Relaxed surfaces of Hf4ZrC4 (I4/m)

Miller indices refer to the conventional cell with roughly a = 7.4 Å, c = 4.6 Å. A slab's termination, or an adsorbate's site, needn't be the most stable one. Unless it was free, the lattice is the bulk crystal's, which may come from another functional.

A (001) slab (16 C, 16 Hf and 4 Zr atoms), relaxed in RPBE:
36
Lattice="7.4521 0 0 0 7.4521 0 0 0 21.9873" pbc="T T F"
Zr 0 0 7.475
C 5.216 0.739 7.469
C 0.739 2.236 7.469
C 6.713 5.216 7.469
C 2.236 6.713 7.469
Hf 2.911 1.385 7.595
Hf 6.067 2.911 7.595
Hf 1.385 4.541 7.595
Hf 4.541 6.067 7.595
C 2.965 1.468 9.804
C 5.984 2.965 9.804
Zr 3.726 3.726 9.829
C 1.468 4.488 9.804
C 4.488 5.984 9.804
Hf 5.137 0.808 9.853
Hf 0.808 2.315 9.853
Hf 6.644 5.137 9.853
Hf 2.315 6.644 9.853
Hf 2.918 1.411 12.135
Hf 6.041 2.918 12.135
Hf 1.411 4.534 12.135
Hf 4.534 6.041 12.135
Zr 0 0 12.158
C 5.194 0.761 12.183
C 0.761 2.258 12.183
C 6.691 5.194 12.183
C 2.258 6.691 12.183
Hf 5.111 0.815 14.392
Hf 0.815 2.341 14.392
Hf 6.638 5.111 14.392
Hf 2.341 6.638 14.392
C 2.987 1.49 14.518
C 5.963 2.987 14.518
Zr 3.726 3.726 14.512
C 1.49 4.465 14.518
C 4.465 5.963 14.518

A (001) slab with CO added as an adsorbate (17 C, 16 Hf, 1 O and 4 Zr atoms), relaxed in RPBE with the first 18 atoms held:
38
Lattice="7.4521 0 0 0 7.4521 0 0 0 21.9873" pbc="T T F"
Zr 0 0 6.225
C 5.216 0.739 6.219
C 0.739 2.236 6.219
C 6.713 5.216 6.219
C 2.236 6.713 6.219
Hf 2.911 1.385 6.345
Hf 6.067 2.911 6.345
Hf 1.385 4.541 6.345
Hf 4.541 6.067 6.345
Hf 5.137 0.808 8.603
C 2.965 1.468 8.554
Hf 0.808 2.315 8.603
C 5.984 2.965 8.554
Zr 3.726 3.726 8.579
C 1.468 4.488 8.554
Hf 6.644 5.137 8.603
C 4.488 5.984 8.554
Hf 2.315 6.644 8.603
C 5.195 0.751 10.923
Hf 2.913 1.415 10.885
C 0.745 2.253 10.917
Hf 6.034 2.929 10.878
Hf 1.422 4.513 10.894
C 6.689 5.191 10.932
Hf 4.51 6.033 10.889
C 2.243 6.691 10.919
Zr 0.015 0.005 11.034
Hf 5.125 0.797 13.126
Hf 6.64 5.129 13.139
C 0.005 0.01 13.236
C 3.034 1.556 13.181
Hf 0.783 2.264 13.184
C 5.944 2.989 13.243
C 4.455 5.96 13.246
Hf 2.256 6.676 13.189
Zr 3.709 3.738 13.29
C 1.493 4.469 13.252
O 0.695 0.346 14.426

A (001) slab with CO added as an adsorbate (17 C, 16 Hf, 1 O and 4 Zr atoms), relaxed in RPBE with the first 18 atoms held:
38
Lattice="7.4521 0 0 0 7.4521 0 0 0 21.9873" pbc="T T F"
Zr 0 0 6.225
C 5.216 0.739 6.219
C 0.739 2.236 6.219
C 6.713 5.216 6.219
C 2.236 6.713 6.219
Hf 2.911 1.385 6.345
Hf 6.067 2.911 6.345
Hf 1.385 4.541 6.345
Hf 4.541 6.067 6.345
Hf 5.137 0.808 8.603
C 2.965 1.468 8.554
Hf 0.808 2.315 8.603
C 5.984 2.965 8.554
Zr 3.726 3.726 8.579
C 1.468 4.488 8.554
Hf 6.644 5.137 8.603
C 4.488 5.984 8.554
Hf 2.315 6.644 8.603
C 5.185 0.762 10.923
Hf 2.935 1.42 10.88
C 0.762 2.268 10.923
Hf 6.032 2.935 10.88
Hf 1.42 4.517 10.88
C 6.69 5.185 10.923
Hf 4.517 6.032 10.88
C 2.268 6.69 10.923
Zr 0 0 11.045
C 0 0 13.135
Hf 5.143 0.797 13.152
C 2.997 1.505 13.24
Hf 0.797 2.309 13.152
C 5.948 2.997 13.24
C 1.505 4.455 13.24
Hf 6.655 5.143 13.152
C 4.455 5.948 13.24
Hf 2.309 6.655 13.152
Zr 3.726 3.726 13.291
O 0 0 14.482
